Relaxed crystal structures

Na2GeO3 (C2/c), no spin, relaxed in r2SCAN:
{"group": "C2/c", "cell": {"a": 5.188, "b": 8.986, "c": 10.855, "beta": 99.44}, "sites": [["Na", "8f", 0.2349, 0.0782, -0.0002], ["Na", "4d", 0.25, 0.25, 0.5], ["Na", "4e", 0, 0.0861, 0.25], ["Ge", "4e", 0, 0.4194, 0.25], ["Ge", "4e", 0, 0.7518, 0.25], ["O", "8f", 0.156, 0.2758, 0.1508], ["O", "8f", 0.0864, 0.5857, 0.1502], ["O", "8f", 0.1546, 0.8966, 0.1498]]}

GeF2 (Cmc21), relaxed in r2SCAN:
{"group": "Cmc2_1", "cell": {"a": 8.404, "b": 12.541, "c": 4.721}, "sites": [["Ge", "8b", 0.1875, 0.1338, 0.5], ["F", "4a", 0, 0.215, 0.6199], ["F", "4a", 0, 0.0585, 0.3255], ["F", "8b", 0.2013, 0.2069, 0.1679]]}

SrGeF4 (Cmcm), relaxed in r2SCAN:
{"group": "Cmcm", "cell": {"a": 6.024, "b": 5.954, "c": 10.583}, "sites": [["Sr", "4a", 0, 0, 0], ["Ge", "4c", 0, 0.4571, 0.25], ["F", "16h", 0.2078, 0.2997, 0.1265]]}
